Relaxed structures: I4/mcm Ta5Si3(110) on Cmc21 Rb2S3(110)

4 cells of Ta5Si3(110) on 3 of Rb2S3(110), with [1-1-1] along [001]; the film is strained by +3.1% and −0.5% in the plane and −0.5% along its normal. The learned potential PET-MAD placed the film on the substrate, for up to three pairs of terminations. DFT then relaxed up to 6 Å on each side of the interface, with the rest of the substrate held and the rest of the film rigid, and the same atoms of each slab alone.

The strained slab of I4/mcm Ta5Si3(110) alone (48 Si and 80 Ta atoms), relaxed in r2SCAN+rVV10:
128
Lattice="0 7.6384 0 -19.1627 0 0 0 0 25.92" pbc="T T F"
Si -0.304 0.142 6.504
Si -17.072 1.097 6.538
Si -14.676 2.052 6.504
Si -12.281 3.007 6.538
Si -9.886 3.962 6.504
Si -7.49 4.917 6.538
Si -5.095 5.871 6.504
Si -2.699 6.826 6.538
Si -9.885 0.142 7.605
Ta -12.765 0.587 7.565
Ta -2.215 1.608 7.565
Si -5.095 2.052 7.605
Ta -7.975 2.497 7.565
Ta -16.587 3.517 7.565
Si -0.304 3.962 7.605
Ta -3.184 4.406 7.565
Ta -11.797 5.427 7.565
Si -14.676 5.871 7.605
Ta -17.556 6.316 7.565
Ta -7.006 7.336 7.565
Ta -15.491 0.591 8.562
Ta -18.652 1.604 8.562
Ta -10.7 2.5 8.562
Ta -13.862 3.513 8.562
Ta -5.909 4.41 8.562
Ta -9.071 5.423 8.562
Ta -1.119 6.319 8.562
Ta -4.28 7.332 8.562
Ta -8.691 0.645 9.996
Si -1.89 0.79 9.982
Si -13.09 1.404 9.982
Ta -6.29 1.55 9.996
Ta -3.901 2.554 9.996
Si -16.262 2.7 9.982
Si -8.3 3.314 9.982
Ta -1.499 3.459 9.996
Ta -18.273 4.464 9.996
Si -11.472 4.61 9.982
Si -3.509 5.223 9.982
Ta -15.871 5.369 9.996
Ta -13.482 6.373 9.996
Si -6.681 6.519 9.982
Si -17.881 7.133 9.982
Ta -11.08 7.279 9.996
Ta -15.527 0.597 11.433
Ta -18.616 1.597 11.432
Ta -10.737 2.507 11.433
Ta -13.825 3.507 11.432
Ta -5.946 4.417 11.433
Ta -9.035 5.417 11.432
Ta -1.155 6.326 11.433
Ta -4.244 7.326 11.432
Si -9.886 0.143 12.299
Si -5.095 2.052 12.299
Si -0.304 3.962 12.299
Si -14.676 5.872 12.299
Ta -12.756 0.567 12.472
Ta -2.226 1.627 12.472
Ta -7.966 2.476 12.472
Ta -16.598 3.537 12.472
Ta -3.175 4.386 12.472
Ta -11.807 5.446 12.472
Ta -17.547 6.295 12.472
Ta -7.016 7.356 12.472
Si -0.304 0.144 13.474
Si -17.072 1.097 13.489
Si -14.676 2.054 13.474
Si -12.281 3.006 13.489
Si -9.885 3.963 13.474
Si -7.491 4.916 13.489
Si -5.095 5.873 13.474
Si -2.7 6.826 13.489
Ta -4.621 0.674 14.491
Ta -10.36 1.523 14.489
Ta -18.993 2.584 14.491
Ta -5.569 3.433 14.489
Ta -14.202 4.493 14.491
Ta -0.779 5.342 14.489
Ta -9.411 6.403 14.491
Ta -15.151 7.252 14.489
Si -7.495 1.096 14.667
Si -2.705 3.005 14.667
Si -17.077 4.915 14.667
Si -12.286 6.824 14.667
Ta -1.843 0.641 15.559
Ta -13.136 1.553 15.557
Ta -16.215 2.55 15.559
Ta -8.345 3.463 15.557
Ta -11.425 4.46 15.559
Ta -3.555 5.372 15.557
Ta -6.634 6.37 15.559
Ta -17.927 7.282 15.557
Si -15.512 0.414 16.953
Ta -8.686 0.607 16.989
Ta -6.299 1.586 16.988
Si -18.648 1.774 16.953
Si -10.721 2.324 16.953
Ta -3.895 2.517 16.989
Ta -1.508 3.495 16.988
Si -13.857 3.684 16.953
Si -5.931 4.234 16.953
Ta -18.267 4.426 16.989
Ta -15.88 5.405 16.988
Si -9.067 5.593 16.953
Si -1.14 6.143 16.953
Ta -13.476 6.336 16.989
Ta -11.09 7.314 16.988
Si -4.276 7.503 16.953
Ta -1.81 0.636 18.388
Ta -13.162 1.557 18.384
Ta -16.182 2.545 18.388
Ta -8.371 3.467 18.384
Ta -11.392 4.455 18.388
Ta -3.58 5.377 18.384
Ta -6.601 6.364 18.388
Ta -17.952 7.286 18.384
Ta -4.595 0.75 19.301
Ta -10.392 1.454 19.302
Ta -18.967 2.659 19.301
Ta -5.601 3.364 19.302
Ta -14.177 4.569 19.301
Ta -0.811 5.274 19.302
Ta -9.386 6.479 19.301
Ta -15.183 7.183 19.302
Si -7.486 1.096 19.384
Si -2.695 3.006 19.384
Si -17.067 4.915 19.384
Si -12.276 6.825 19.384
